Relaxed crystal structures

TiCl3 (P63/mcm), relaxed in r2SCAN+U+rVV10:
{"group": "P6_3/mcm", "cell": {"a": 6.195, "c": 5.889}, "sites": [["Ti", "2b", 0, 0, 0], ["Cl", "6g", 0.3112, 0, 0.25]]}

TiCl2 (P-3m1), relaxed in HSE06:
{"group": "P-3m1", "cell": {"a": 3.699, "c": 6.7}, "sites": [["Ti", "1a", 0, 0, 0], ["Cl", "2d", "1/3", "2/3", 0.2075]]}

TiCl3 (C2/m), relaxed in r2SCAN+U+rVV10:
{"group": "C2/m", "cell": {"a": 6.115, "b": 10.842, "c": 6.131, "beta": 107.53}, "sites": [["Ti", "4g", 0, 0.1607, 0], ["Cl", "4i", 0.2224, 0, 0.2433], ["Cl", "8j", 0.2536, 0.3236, 0.2347]]}

TlTiCl3 (Cmcm), relaxed in r2SCAN+U+rVV10:
{"group": "Cmcm", "cell": {"a": 6.913, "b": 12.123, "c": 6.038}, "sites": [["Tl", "4c", 0, 0.3332, 0.25], ["Ti", "4a", 0, 0, 0], ["Cl", "4c", 0, 0.8317, 0.25], ["Cl", "8g", 0.254, 0.0831, 0.25]]}

CsTiCl4 (Amm2), relaxed in r2SCAN+U+rVV10:
{"group": "Amm2", "cell": {"a": 5, "b": 5, "c": 14.898}, "sites": [["Cs", "2b", 0.5, 0, 0.682], ["Ti", "2a", 0, 0, -0.0003], ["Cl", "2b", 0.5, 0, 0.0062], ["Cl", "2a", 0, 0, 0.5068], ["Cl", "2a", 0, 0, 0.1603], ["Cl", "2a", 0, 0, 0.8456]]}

InTiCl3 (C2/m), relaxed in r2SCAN+U+rVV10:
{"group": "C2/m", "cell": {"a": 11.827, "b": 6.971, "c": 6.37, "beta": 101.1}, "sites": [["In", "4i", 0.3237, 0, 0.2786], ["Ti", "2a", 0, 0, 0], ["Ti", "2c", 0, 0, 0.5], ["Cl", "4i", 0.1701, 0, 0.8177], ["Cl", "8j", 0.0909, 0.2427, 0.2838]]}

LiTi2Cl6 (C2/m), relaxed in r2SCAN+U:
{"group": "C2/m", "cell": {"a": 6.353, "b": 10.69, "c": 6.107, "beta": 90.34}, "sites": [["Li", "2a", 0, 0, 0], ["Ti", "4g", 0, 0.3411, 0], ["Cl", "4i", 0.3368, 0, 0.7621], ["Cl", "8j", 0.1698, 0.1688, 0.222]]}

TiWCl6 (C2), relaxed in r2SCAN+U:
{"group": "C2", "cell": {"a": 6.304, "b": 10.752, "c": 6.441, "beta": 108.93}, "sites": [["Ti", "2a", 0, 0.158, 0], ["W", "2a", 0, 0.8256, 0], ["Cl", "4c", 0.223, -0.0063, 0.2331], ["Cl", "4c", 0.2491, 0.314, 0.2264], ["Cl", "4c", 0.2513, 0.6658, 0.2263]]}

TiCl3 (C2), relaxed in r2SCAN+U+rVV10:
{"group": "C2", "cell": {"a": 10.644, "b": 6.132, "c": 6.664, "beta": 121.17}, "sites": [["Ti", "4c", 0.0881, 0, 0.2665], ["Cl", "2a", 0, 0.6897, 0], ["Cl", "2b", 0, 0.8222, 0.5], ["Cl", "4c", 0.1548, 0.1504, 0.9986], ["Cl", "4c", 0.1678, 0.3249, 0.5]]}
